Relaxed surfaces of GeRe3W25As (P4mm)

Miller indices refer to the conventional cell with roughly a = 3.2 Å, c = 46.9 Å. A slab's termination, or an adsorbate's site, needn't be the most stable one. Unless it was free, the lattice is the bulk crystal's, which may come from another functional.

A (001) slab (1 As, 1 Ge, 3 Re and 25 W atoms), relaxed in r2SCAN with the first 24 atoms held:
30
Lattice="3.1688 0 0 0 3.1688 0 0 0 59.974" pbc="T T F"
W 1.584 1.584 11.865
W 0 0 13.431
W 1.584 1.584 15.032
W 0 0 16.598
W 1.584 1.584 18.198
W 0 0 19.77
W 1.584 1.584 21.348
Re 0 0 22.913
W 1.584 1.584 24.493
W 0 0 26.058
W 1.584 1.584 27.644
W 0 0 29.227
W 1.584 1.584 30.808
W 0 0 32.392
W 1.584 1.584 33.975
W 0 0 35.545
Re 1.584 1.584 37.121
W 0 0 38.692
W 1.584 1.584 40.262
W 0 0 41.844
W 1.584 1.584 43.434
W 0 0 45.011
W 1.584 1.584 46.6
W 0 0 48.184
Ge 0 0 7.271
Re 1.584 1.584 8.787
W 0 0 10.25
W 1.584 1.584 49.759
W 0 0 51.304
As 1.584 1.584 52.685

A (110) slab (5 As, 5 Ge, 15 Re and 125 W atoms), relaxed in r2SCAN:
150
Lattice="4.4814 0 0 0 47.1313 0 0 0 23.7028" pbc="T T F"
As 2.241 44.636 6.733
Ge 0 0.591 6.812
W 2.241 7.771 7.435
W 0 9.32 7.447
W 2.241 10.917 7.437
W 2.241 14.066 7.447
W 2.241 17.144 7.444
W 0 18.731 7.449
W 2.241 20.292 7.432
W 0 21.888 7.433
W 2.241 23.455 7.433
W 0 25.051 7.431
W 2.241 26.612 7.448
W 0 28.201 7.445
W 0 31.28 7.449
W 0 34.43 7.444
W 2.241 36.016 7.449
W 0 37.57 7.439
W 0 40.666 7.446
W 0 43.704 7.423
Re 2.241 1.629 7.51
W 0 3.118 7.511
W 2.241 4.66 7.461
W 0 6.165 7.461
W 0 12.476 7.451
W 2.241 32.864 7.45
W 2.241 39.145 7.452
W 2.241 42.147 7.465
Re 0 15.602 7.57
Re 2.241 29.739 7.57
As 0 45.335 9.383
Ge 2.241 47.079 9.381
Re 0 1.399 9.647
W 2.241 2.966 9.649
W 0 4.589 9.643
W 2.241 6.143 9.622
W 0 7.745 9.605
W 2.241 9.305 9.606
W 0 10.9 9.602
W 2.241 12.464 9.605
W 0 14.03 9.608
Re 2.241 15.597 9.645
W 0 17.18 9.605
W 2.241 18.734 9.604
W 0 20.31 9.596
W 2.241 21.886 9.596
W 0 23.458 9.595
W 2.241 25.035 9.596
W 0 26.609 9.603
W 2.241 28.167 9.607
Re 0 29.743 9.644
W 2.241 31.316 9.609
W 0 32.877 9.606
W 2.241 34.448 9.606
W 0 36.037 9.61
W 2.241 37.61 9.613
W 0 39.204 9.623
W 2.241 40.778 9.644
W 0 42.375 9.613
W 2.241 44.106 9.577
Re 2.241 1.311 11.851
W 0 2.925 11.851
W 2.241 4.553 11.851
W 0 6.141 11.851
W 2.241 7.739 11.851
W 0 9.304 11.851
W 2.241 10.892 11.851
W 0 12.455 11.851
W 2.241 14.027 11.851
Re 0 15.599 11.851
W 2.241 17.183 11.851
W 0 18.743 11.851
W 2.241 20.316 11.851
W 0 21.888 11.851
W 2.241 23.455 11.851
W 0 25.028 11.851
W 2.241 26.599 11.851
W 0 28.163 11.851
Re 2.241 29.74 11.851
W 0 31.319 11.851
W 2.241 32.886 11.851
W 0 34.46 11.851
W 2.241 36.04 11.851
W 0 37.617 11.851
W 2.241 39.206 11.851
W 0 40.833 11.851
W 2.241 42.43 11.851
W 0 44.164 11.851
As 2.241 45.372 11.851
Ge 0 47.103 11.851
Re 0 1.399 14.056
W 2.241 2.966 14.054
W 0 4.589 14.059
W 2.241 6.143 14.08
W 0 7.745 14.098
W 2.241 9.305 14.097
W 0 10.9 14.101
W 2.241 12.464 14.098
W 0 14.03 14.095
Re 2.241 15.597 14.057
W 0 17.18 14.098
W 2.241 18.734 14.099
W 0 20.31 14.107
W 2.241 21.886 14.107
W 0 23.458 14.108
W 2.241 25.035 14.107
W 0 26.609 14.1
W 2.241 28.167 14.096
Re 0 29.743 14.059
W 2.241 31.316 14.094
W 0 32.877 14.097
W 2.241 34.448 14.096
W 0 36.037 14.093
W 2.241 37.61 14.09
W 0 39.204 14.079
W 2.241 40.778 14.059
W 0 42.375 14.09
W 2.241 44.106 14.126
As 0 45.335 14.32
Ge 2.241 47.079 14.322
Re 0 15.602 16.133
Re 2.241 29.739 16.133
Re 2.241 1.629 16.193
W 0 3.118 16.192
W 2.241 4.66 16.242
W 0 6.165 16.242
W 2.241 42.147 16.238
W 2.241 7.771 16.267
W 0 9.32 16.256
W 2.241 10.917 16.266
W 0 12.476 16.252
W 2.241 14.066 16.256
W 2.241 17.144 16.259
W 0 18.731 16.254
W 2.241 20.292 16.271
W 0 21.888 16.27
W 2.241 23.455 16.27
W 0 25.051 16.272
W 2.241 26.612 16.255
W 0 28.201 16.258
W 0 31.28 16.253
W 2.241 32.864 16.253
W 0 34.43 16.259
W 2.241 36.016 16.254
W 0 37.57 16.264
W 2.241 39.145 16.251
W 0 40.666 16.257
W 0 43.704 16.28
Ge 0 0.591 16.891
As 2.241 44.636 16.969

A (111) slab (5 As, 5 Ge, 15 Re and 125 W atoms), relaxed in r2SCAN with the first 56 atoms held:
150
Lattice="4.4814 0 0 2.2407 47.1846 0 0 0 25.8408" pbc="T T F"
W 4.481 26.491 10.872
W 2.241 28.058 10.946
Re 4.481 29.632 11.021
W 2.241 31.202 11.096
W 4.481 32.77 11.17
W 2.241 34.35 11.245
W 4.481 35.939 11.321
W 2.241 37.514 11.396
W 4.481 39.101 11.471
W 2.241 40.684 11.546
W 4.481 42.22 11.619
W 2.241 43.912 11.7
As 4.481 45.098 11.756
Ge 2.241 46.993 11.846
Re 2.241 1.152 11.91
W 4.481 2.74 11.986
W 2.241 4.299 12.06
W 4.481 5.863 12.134
W 2.241 7.462 12.21
W 4.481 9.026 12.285
W 2.241 10.624 12.361
W 4.481 12.195 12.435
W 2.241 13.771 12.51
Re 4.481 15.334 12.584
W 2.241 16.912 12.659
W 4.481 18.476 12.734
W 2.241 20.06 12.809
W 4.481 21.641 12.884
W 2.241 23.22 12.959
W 4.481 24.803 13.035
W 2.241 26.384 13.11
W 4.481 27.952 13.184
Re 2.241 29.526 13.259
W 4.481 31.096 13.334
W 2.241 32.664 13.408
W 4.481 34.244 13.483
W 2.241 35.832 13.559
W 4.481 37.408 13.634
W 2.241 38.995 13.709
W 4.481 40.577 13.785
W 2.241 42.114 13.858
W 4.481 43.806 13.938
As 2.241 44.992 13.994
Re 4.481 1.046 14.148
Ge 4.481 46.887 14.085
W 2.241 2.634 14.224
W 4.481 4.193 14.298
W 2.241 5.757 14.372
W 4.481 7.356 14.448
W 2.241 8.92 14.523
W 4.481 10.518 14.599
W 2.241 12.088 14.673
W 4.481 13.665 14.748
Re 2.241 15.228 14.823
W 4.481 16.806 14.898
W 2.241 18.37 14.972
Ge 4.481 0.469 6.972
Re 2.24 1.551 7.62
W 4.482 3.035 7.632
W 2.241 4.598 7.668
W 4.482 6.108 7.736
W 2.241 7.719 7.802
W 4.482 9.27 7.888
W 2.241 10.869 7.958
W 4.483 12.427 8.047
W 2.241 14.019 8.114
Re 4.482 15.55 8.311
W 2.241 17.102 8.261
W 4.481 18.692 8.344
W 2.241 20.258 8.404
W 4.482 21.857 8.483
W 2.241 23.429 8.557
W 4.481 25.029 8.634
As 2.24 44.667 8.586
W 2.241 26.594 8.724
W 4.481 28.188 8.787
W 4.482 31.281 8.932
Re 2.241 29.728 8.978
W 2.24 32.867 9.021
W 4.481 34.432 9.084
W 2.241 36.026 9.167
W 4.482 37.594 9.23
W 2.24 39.189 9.324
W 4.482 40.74 9.374
Ge 4.481 46.912 9.411
W 2.241 42.269 9.475
W 4.481 43.914 9.529
Re 4.481 1.357 9.744
W 2.24 2.837 9.771
W 4.481 4.46 9.833
W 2.241 5.995 9.901
W 4.482 7.593 9.963
W 2.241 9.151 10.044
W 4.482 10.744 10.117
W 2.241 12.311 10.195
W 4.482 13.877 10.268
Re 2.241 15.445 10.379
W 4.482 17.031 10.416
W 2.24 18.588 10.492
W 4.482 20.168 10.562
W 2.24 21.751 10.638
W 4.482 23.329 10.712
W 2.241 24.914 10.789
W 4.481 19.949 15.056
W 2.241 21.532 15.131
W 4.482 23.11 15.207
W 2.241 24.693 15.282
W 4.482 26.27 15.352
W 2.241 27.83 15.425
Re 4.481 29.408 15.466
W 2.24 30.98 15.575
W 4.481 32.535 15.647
W 2.24 34.107 15.724
W 4.481 35.688 15.797
W 2.24 37.255 15.878
W 4.481 38.84 15.942
W 2.241 40.392 16.014
W 4.482 41.975 16.105
Re 2.241 1.093 16.239
W 2.24 43.565 16.215
W 4.48 2.606 16.361
As 4.483 44.909 16.425
W 2.24 4.169 16.475
W 4.482 5.681 16.527
W 2.24 7.285 16.623
W 4.481 8.835 16.675
W 2.241 10.438 16.763
W 4.482 11.996 16.819
Ge 4.481 0.048 16.944
W 2.241 13.589 16.912
Re 4.481 15.135 16.866
W 2.241 16.679 17.059
W 4.482 18.269 17.12
W 2.241 19.833 17.211
W 4.482 21.432 17.287
W 2.24 23.002 17.362
W 4.481 24.601 17.44
W 2.241 26.165 17.501
Re 2.24 29.302 17.533
W 4.482 27.755 17.582
W 4.481 30.838 17.728
W 2.24 32.422 17.798
W 4.481 33.986 17.883
W 2.24 35.561 17.961
W 4.48 37.107 18.048
W 2.24 38.674 18.122
W 4.481 40.189 18.201
W 2.241 41.677 18.274
W 4.482 43.202 18.362
As 2.241 44.161 19.066

A (112) slab (5 As, 5 Ge, 15 Re and 125 W atoms), relaxed in r2SCAN with the first 64 atoms held:
150
Lattice="4.4814 0 0 0 47.3439 0 0 0 27.9443" pbc="T T F"
W 2.241 21.568 11.67
As 2.241 45.052 11.652
W 0 23.142 11.819
Ge 0 46.941 11.831
Re 2.241 0.936 11.959
W 2.241 24.719 11.969
W 0 2.519 12.109
W 0 26.296 12.119
W 2.241 4.072 12.257
W 2.241 27.858 12.268
W 0 5.631 12.405
Re 0 29.427 12.417
W 2.241 7.225 12.557
W 2.241 30.991 12.565
W 0 8.784 12.705
W 0 32.554 12.714
W 2.241 10.376 12.856
W 2.241 34.128 12.864
W 0 11.942 13.005
W 0 35.712 13.014
W 2.241 13.513 13.154
W 2.241 37.282 13.164
Re 0 15.07 13.303
W 0 38.864 13.314
W 2.241 16.643 13.452
W 2.241 40.441 13.464
W 0 18.202 13.6
W 0 41.972 13.61
W 2.241 19.78 13.75
W 2.241 43.659 13.77
W 0 21.356 13.9
As 0 44.84 13.882
W 2.241 22.93 14.05
Ge 2.241 46.729 14.062
Re 0 0.724 14.189
W 0 24.507 14.2
W 2.241 2.307 14.34
W 2.241 26.083 14.35
W 0 3.86 14.487
W 0 27.646 14.498
W 2.241 5.419 14.636
Re 2.241 29.215 14.647
W 0 7.013 14.787
W 0 30.779 14.796
W 2.241 8.572 14.935
W 2.241 32.341 14.945
W 0 10.164 15.087
W 0 33.916 15.094
W 2.241 11.73 15.236
W 2.241 35.5 15.245
W 0 13.301 15.385
W 0 37.07 15.394
Re 2.241 14.858 15.533
W 2.241 38.651 15.545
W 0 16.431 15.683
W 0 40.228 15.695
W 2.241 17.99 15.831
W 2.241 41.76 15.84
W 0 19.568 15.981
W 0 43.446 16.001
W 2.241 21.144 16.131
As 2.241 44.628 16.113
W 0 22.718 16.28
Ge 0 46.517 16.293
Ge 0 0.667 6.796
Re 2.241 1.581 7.647
W 0 3.064 7.783
W 2.241 4.613 7.892
W 0 6.114 8.028
W 2.241 7.714 8.165
W 0 9.252 8.326
W 2.241 10.839 8.469
W 0 12.386 8.63
W 2.241 13.973 8.773
Re 0 15.491 9.044
W 2.241 17.042 9.068
W 0 18.626 9.227
W 2.241 20.187 9.364
W 0 21.781 9.52
Ge 2.241 47.11 9.482
W 2.241 23.347 9.671
Re 0 1.237 9.814
W 0 24.939 9.819
W 2.241 2.722 9.883
W 0 4.349 10.048
W 2.241 26.496 9.979
W 0 28.084 10.114
W 2.241 5.876 10.185
W 0 7.47 10.321
Re 2.241 29.615 10.381
W 0 31.168 10.41
W 2.241 9.02 10.472
W 0 10.609 10.622
W 2.241 32.754 10.579
W 0 34.318 10.712
W 2.241 12.169 10.773
W 0 13.729 10.919
W 2.241 35.916 10.867
W 0 37.479 11.001
Re 2.241 15.288 11.107
W 0 16.869 11.217
W 2.241 39.063 11.166
W 0 40.591 11.278
W 2.241 18.419 11.367
W 2.241 42.125 11.448
W 0 19.993 11.512
W 0 43.701 11.683
Re 2.241 0.638 16.218
W 2.241 24.293 16.438
W 0 2.078 16.491
W 0 25.865 16.583
W 2.241 3.683 16.657
W 2.241 27.418 16.73
W 0 5.194 16.779
Re 0 28.993 16.845
W 2.241 6.807 16.945
W 2.241 30.556 17.03
W 0 8.364 17.079
W 2.241 9.975 17.239
W 0 32.11 17.176
W 2.241 33.675 17.324
W 0 11.532 17.37
W 2.241 13.123 17.543
W 0 35.254 17.474
Re 0 14.67 17.569
W 2.241 36.811 17.623
W 2.241 16.204 17.838
W 0 38.398 17.761
W 2.241 39.93 17.903
W 0 17.789 17.97
W 2.241 19.347 18.131
W 0 41.529 18.102
W 2.241 43.067 18.242
W 0 20.94 18.28
W 2.241 22.504 18.43
As 0 44.419 18.543
W 0 24.098 18.587
W 2.241 25.657 18.724
W 0 27.243 18.88
Re 2.241 28.789 18.907
W 0 30.31 19.176
W 2.241 31.885 19.322
W 0 33.437 19.475
W 2.241 35.008 19.626
W 0 36.549 19.778
W 2.241 38.116 19.927
W 0 39.637 20.072
W 2.241 41.109 20.235
W 0 42.617 20.439
As 2.241 43.454 21.273

A (112) slab (5 As, 5 Ge, 15 Re and 125 W atoms), relaxed in r2SCAN with the first 54 atoms held:
150
Lattice="4.4814 0 0 0 47.3439 0 0 0 25.7436" pbc="T T F"
W 0 13.301 10.936
W 0 37.07 10.945
Re 2.241 14.858 11.084
W 2.241 38.651 11.095
W 0 16.431 11.234
W 0 40.228 11.245
W 2.241 17.99 11.382
W 2.241 41.76 11.391
W 0 19.568 11.532
W 0 43.446 11.551
W 2.241 21.144 11.682
As 2.241 44.628 11.664
W 0 22.718 11.831
Ge 0 46.517 11.843
Re 2.241 0.512 11.971
W 2.241 24.295 11.981
W 0 2.095 12.121
W 0 25.871 12.131
W 2.241 3.648 12.269
W 2.241 27.434 12.28
W 0 5.207 12.417
Re 0 29.002 12.429
W 2.241 6.801 12.569
W 2.241 30.567 12.578
W 0 8.359 12.717
W 0 32.129 12.726
W 2.241 9.952 12.868
W 2.241 33.704 12.876
W 0 11.518 13.017
W 0 35.288 13.026
W 2.241 13.088 13.166
W 2.241 36.857 13.176
Re 0 14.646 13.315
W 0 38.439 13.326
W 2.241 16.219 13.464
W 2.241 40.016 13.476
W 0 17.777 13.612
W 0 41.548 13.622
W 2.241 19.356 13.762
W 2.241 43.234 13.782
W 0 20.932 13.912
As 0 44.416 13.894
W 2.241 22.506 14.062
Ge 2.241 46.305 14.074
Re 0 0.3 14.201
W 0 24.083 14.212
W 2.241 1.883 14.352
W 2.241 25.659 14.362
W 0 3.436 14.5
W 0 27.221 14.51
W 2.241 4.995 14.648
Re 2.241 28.79 14.659
W 0 6.589 14.799
W 0 30.355 14.808
Ge 0 0.066 6.999
W 0 23.325 7.572
Re 2.241 1.112 7.704
W 2.241 24.816 7.65
W 0 2.593 7.787
W 0 26.379 7.773
W 2.241 4.154 7.898
W 2.241 27.907 7.894
W 0 5.659 8.036
W 2.241 7.266 8.178
Re 0 29.436 8.167
W 2.241 30.958 8.199
W 0 8.809 8.333
W 0 32.553 8.353
W 2.241 10.396 8.478
W 2.241 34.108 8.487
As 0 44.346 8.474
W 0 11.947 8.635
W 0 35.703 8.647
W 2.241 13.527 8.78
W 2.241 37.26 8.783
Re 0 15.059 9.047
W 0 38.846 8.955
W 2.241 16.611 9.09
W 2.241 40.391 9.076
W 0 18.219 9.257
W 0 41.912 9.253
W 2.241 19.777 9.381
W 2.241 43.552 9.382
Ge 2.241 46.552 9.408
W 0 21.377 9.467
W 2.241 22.897 9.539
W 0 24.531 9.75
Re 0 0.818 9.817
W 2.241 2.296 9.912
W 2.241 26.096 9.899
W 0 27.665 10.05
W 0 3.914 10.053
W 2.241 5.443 10.192
Re 2.241 29.222 10.236
W 0 7.037 10.331
W 0 30.802 10.348
W 2.241 8.589 10.483
W 2.241 32.35 10.495
W 0 10.177 10.632
W 0 33.921 10.641
W 2.241 11.738 10.781
W 2.241 35.499 10.793
W 2.241 8.15 14.95
W 2.241 31.902 14.96
W 0 9.737 15.104
W 0 33.467 15.109
W 2.241 11.299 15.248
W 2.241 35.04 15.258
W 0 12.855 15.395
W 0 36.601 15.41
Re 2.241 14.427 15.506
W 2.241 38.18 15.549
W 0 15.989 15.697
W 0 39.727 15.694
W 2.241 17.555 15.844
W 2.241 41.304 15.86
W 0 19.121 15.995
W 0 42.886 16.044
W 2.241 20.754 16.203
Re 2.241 0.252 16.292
W 0 22.275 16.276
As 2.241 44.215 16.32
W 2.241 23.873 16.364
W 0 1.755 16.487
W 0 25.43 16.489
W 2.241 3.307 16.677
W 2.241 27.038 16.654
Re 0 28.585 16.696
W 0 4.813 16.797
Ge 0 46.514 16.94
W 2.241 6.407 16.969
W 2.241 30.123 16.963
W 0 7.947 17.095
W 0 31.695 17.112
W 2.241 9.549 17.26
W 2.241 33.251 17.264
W 0 11.098 17.388
W 0 34.812 17.417
W 2.241 12.701 17.545
Re 0 14.214 17.575
W 2.241 36.351 17.571
W 0 37.912 17.719
W 2.241 15.751 17.852
W 2.241 39.421 17.867
W 0 17.274 17.971
W 0 40.904 18.011
W 2.241 18.838 18.094
W 0 20.327 18.173
W 2.241 42.424 18.174
As 0 43.343 18.928

A (113) slab (5 As, 5 Ge, 15 Re and 125 W atoms), relaxed in r2SCAN with the first 90 atoms held:
150
Lattice="4.4814 0 0 2.2407 47.6083 0 0 0 29.9999" pbc="T T F"
Re 2.241 15.092 11.783
W 4.481 31.03 11.793
Ge 2.241 46.997 11.807
Re 2.241 0.72 11.996
W 4.481 16.656 12.006
W 2.241 32.584 12.014
W 4.481 2.294 12.221
W 2.241 18.206 12.227
W 4.481 34.15 12.238
W 2.241 3.839 12.441
W 4.481 19.776 12.451
W 2.241 35.724 12.462
W 4.481 5.389 12.662
W 2.241 21.343 12.674
W 4.481 37.285 12.685
W 2.241 6.974 12.888
W 4.481 22.908 12.898
W 2.241 38.859 12.909
W 4.481 8.524 13.109
W 2.241 24.477 13.121
W 4.481 40.427 13.133
W 2.241 10.108 13.335
W 4.481 26.044 13.345
W 2.241 41.95 13.35
W 4.481 11.664 13.557
W 2.241 27.598 13.566
W 4.481 43.627 13.589
W 2.241 13.227 13.78
Re 4.481 29.158 13.789
As 2.241 44.802 13.757
Re 4.481 14.776 14.001
W 2.241 30.713 14.011
Ge 4.481 46.681 14.025
Re 4.481 0.404 14.215
W 2.241 16.34 14.224
W 4.481 32.267 14.232
W 2.241 1.978 14.439
W 4.481 17.89 14.445
W 2.241 33.833 14.456
W 4.481 3.523 14.659
W 2.241 19.459 14.669
W 4.481 35.408 14.68
W 2.241 5.073 14.881
W 4.481 21.027 14.893
W 2.241 36.969 14.903
W 4.481 6.657 15.107
W 2.241 22.592 15.116
W 4.481 38.542 15.127
W 2.241 8.208 15.328
W 4.481 24.16 15.34
W 2.241 40.111 15.351
W 4.481 9.791 15.554
W 2.241 25.728 15.563
W 4.481 41.633 15.568
W 2.241 11.348 15.776
W 4.481 27.281 15.785
W 2.241 43.311 15.807
W 4.481 12.91 15.998
Re 2.241 28.841 16.007
As 4.481 44.486 15.975
Re 2.241 14.459 16.219
W 4.481 30.397 16.229
Ge 2.241 46.364 16.243
Re 2.241 0.088 16.433
W 4.481 16.024 16.442
W 2.241 31.951 16.451
W 4.481 1.661 16.657
W 2.241 17.573 16.663
W 4.481 33.517 16.674
W 2.241 3.206 16.878
W 4.481 19.143 16.887
W 2.241 35.092 16.899
W 4.481 4.756 17.099
W 2.241 20.71 17.111
W 4.481 36.653 17.121
W 2.241 6.341 17.325
W 4.481 22.275 17.334
W 2.241 38.226 17.346
W 4.481 7.891 17.546
W 2.241 23.844 17.558
W 4.481 39.794 17.569
W 2.241 9.475 17.772
W 4.481 25.411 17.781
W 2.241 41.317 17.787
W 4.481 11.032 17.994
W 2.241 26.965 18.003
W 4.481 42.994 18.026
W 2.241 12.594 18.217
Re 4.481 28.525 18.225
As 2.241 44.17 18.193
Ge 4.481 0.774 6.765
Re 2.241 1.628 7.685
W 4.481 3.098 7.902
W 2.241 4.629 8.1
W 4.481 6.112 8.305
W 2.241 7.687 8.522
W 4.481 9.209 8.753
W 2.241 10.78 8.971
W 4.481 12.316 9.204
W 2.241 13.893 9.414
Ge 4.481 47.37 9.451
Re 4.481 1.193 9.807
Re 4.481 15.397 9.757
W 2.241 16.947 9.858
W 2.241 2.629 9.991
W 4.481 18.517 10.101
W 4.481 4.238 10.253
W 2.241 20.068 10.31
W 2.241 5.756 10.456
W 4.481 21.653 10.539
W 4.481 7.335 10.67
W 2.241 23.211 10.762
W 2.241 8.876 10.892
W 4.481 24.8 10.986
W 4.481 10.449 11.116
W 2.241 26.353 11.223
W 2.241 11.999 11.338
W 4.481 27.947 11.43
W 4.481 13.545 11.556
Re 2.241 29.462 11.76
Re 4.481 14.157 18.248
W 2.241 30.072 18.452
W 2.241 15.676 18.58
W 4.481 31.614 18.669
W 4.481 17.266 18.785
W 2.241 33.167 18.89
W 2.241 18.819 19.023
W 4.481 34.733 19.113
W 4.481 20.408 19.247
W 2.241 36.277 19.335
W 2.241 21.965 19.47
W 4.481 37.852 19.546
W 4.481 23.55 19.699
W 2.241 39.368 19.758
W 2.241 25.1 19.908
W 4.481 40.956 20.042
W 4.481 26.673 20.149
Re 2.241 28.217 20.255
W 2.241 42.426 20.31
W 4.481 29.723 20.595
As 4.481 43.783 20.619
W 2.241 31.291 20.806
W 4.481 32.833 21.033
W 2.241 34.39 21.257
W 4.481 35.92 21.478
W 2.241 37.467 21.702
W 4.481 38.978 21.909
W 2.241 40.436 22.165
W 4.481 41.937 22.437
As 2.241 42.712 23.339

A (113) slab (5 As, 5 Ge, 15 Re and 125 W atoms), relaxed in r2SCAN with the first 54 atoms held:
150
Lattice="4.4814 0 0 2.2407 47.6083 0 0 0 25.6191" pbc="T T F"
W 4.481 8.524 10.915
W 2.241 24.477 10.927
W 4.481 40.427 10.938
W 2.241 10.108 11.141
W 4.481 26.044 11.15
W 2.241 41.95 11.155
W 4.481 11.664 11.363
W 2.241 27.598 11.372
W 4.481 43.627 11.395
W 2.241 13.227 11.586
Re 4.481 29.158 11.594
As 2.241 44.802 11.562
Re 4.481 14.776 11.807
W 2.241 30.713 11.816
Ge 4.481 46.681 11.83
Re 4.481 0.404 12.02
W 2.241 16.34 12.03
W 4.481 32.267 12.038
W 2.241 1.978 12.245
W 4.481 17.89 12.251
W 2.241 33.833 12.261
W 4.481 3.523 12.465
W 2.241 19.459 12.475
W 4.481 35.408 12.486
W 2.241 5.073 12.686
W 4.481 21.027 12.698
W 2.241 36.969 12.708
W 4.481 6.657 12.912
W 2.241 22.592 12.921
W 4.481 38.542 12.933
W 2.241 8.208 13.133
W 4.481 24.16 13.145
W 2.241 40.111 13.156
W 4.481 9.791 13.359
W 2.241 25.728 13.369
W 4.481 41.633 13.374
W 2.241 11.348 13.581
W 4.481 27.281 13.59
W 2.241 43.311 13.613
W 4.481 12.91 13.804
Re 2.241 28.841 13.813
As 4.481 44.486 13.781
Re 2.241 14.459 14.025
W 4.481 30.397 14.034
Ge 2.241 46.364 14.048
Re 2.241 0.088 14.238
W 4.481 16.024 14.248
W 2.241 31.951 14.256
W 4.481 1.661 14.463
W 2.241 17.573 14.469
W 4.481 33.517 14.479
W 2.241 3.206 14.683
W 4.481 19.143 14.693
W 2.241 35.092 14.704
Ge 2.241 0.188 7.033
Re 4.481 15.619 7.637
W 2.241 31.454 7.638
W 4.481 32.971 7.73
Re 4.481 1.201 7.784
W 2.241 16.983 7.768
W 2.241 2.673 7.936
W 4.481 18.616 7.904
W 2.241 34.532 7.92
W 4.481 4.221 8.118
W 2.241 20.09 8.101
W 4.481 36.044 8.117
W 2.241 5.719 8.335
W 4.481 21.679 8.329
W 2.241 37.594 8.326
As 4.481 44.66 8.357
W 4.481 7.325 8.549
W 2.241 23.222 8.558
W 4.481 39.147 8.574
W 2.241 8.872 8.791
W 4.481 24.814 8.804
W 2.241 40.687 8.78
W 4.481 10.473 9.013
W 2.241 26.38 9.035
W 4.481 42.195 9.028
W 2.241 12.012 9.235
W 2.241 43.843 9.235
W 4.481 27.952 9.263
W 4.481 13.583 9.376
Ge 2.241 46.827 9.397
Re 2.241 29.516 9.454
W 4.481 30.985 9.505
Re 2.241 15.062 9.593
W 4.481 16.678 9.817
W 2.241 32.614 9.836
Re 2.241 0.815 9.882
W 4.481 2.284 10.047
W 2.241 18.239 10.043
W 4.481 34.156 10.041
W 4.481 19.811 10.25
W 2.241 3.892 10.265
W 2.241 35.751 10.265
W 4.481 5.413 10.476
W 2.241 21.368 10.475
W 4.481 37.294 10.484
W 2.241 6.996 10.69
W 4.481 22.928 10.7
W 2.241 38.865 10.711
W 4.481 4.753 14.908
W 2.241 20.69 14.919
W 4.481 36.62 14.927
W 2.241 6.336 15.136
W 4.481 22.251 15.145
W 2.241 38.189 15.14
W 4.481 7.869 15.352
W 2.241 23.807 15.37
W 4.481 39.723 15.358
W 2.241 9.47 15.581
W 4.481 25.378 15.577
W 2.241 41.291 15.601
W 4.481 11.007 15.783
W 2.241 26.94 15.802
W 4.481 42.856 15.861
Re 4.481 28.553 16.027
W 2.241 12.641 16.118
Re 4.481 14.106 16.165
W 2.241 30.034 16.239
As 2.241 44.176 16.194
Re 2.241 47.544 16.321
W 2.241 15.671 16.357
W 4.481 31.601 16.383
W 2.241 1.444 16.588
W 4.481 17.243 16.583
W 2.241 33.15 16.602
W 2.241 18.808 16.817
W 4.481 34.724 16.832
W 4.481 2.985 16.85
Ge 4.481 46.453 16.925
W 2.241 4.481 17.053
W 4.481 20.399 17.062
W 2.241 36.268 17.076
W 4.481 6.041 17.31
W 2.241 21.941 17.292
W 4.481 37.829 17.289
W 2.241 7.573 17.502
W 4.481 23.529 17.52
W 2.241 39.333 17.517
W 4.481 9.092 17.702
W 2.241 25.002 17.716
W 4.481 40.804 17.732
W 2.241 10.648 17.888
W 4.481 26.635 17.851
W 4.481 12.17 17.98
Re 2.241 27.999 17.981
W 2.241 42.307 17.968
As 4.481 43.188 18.77
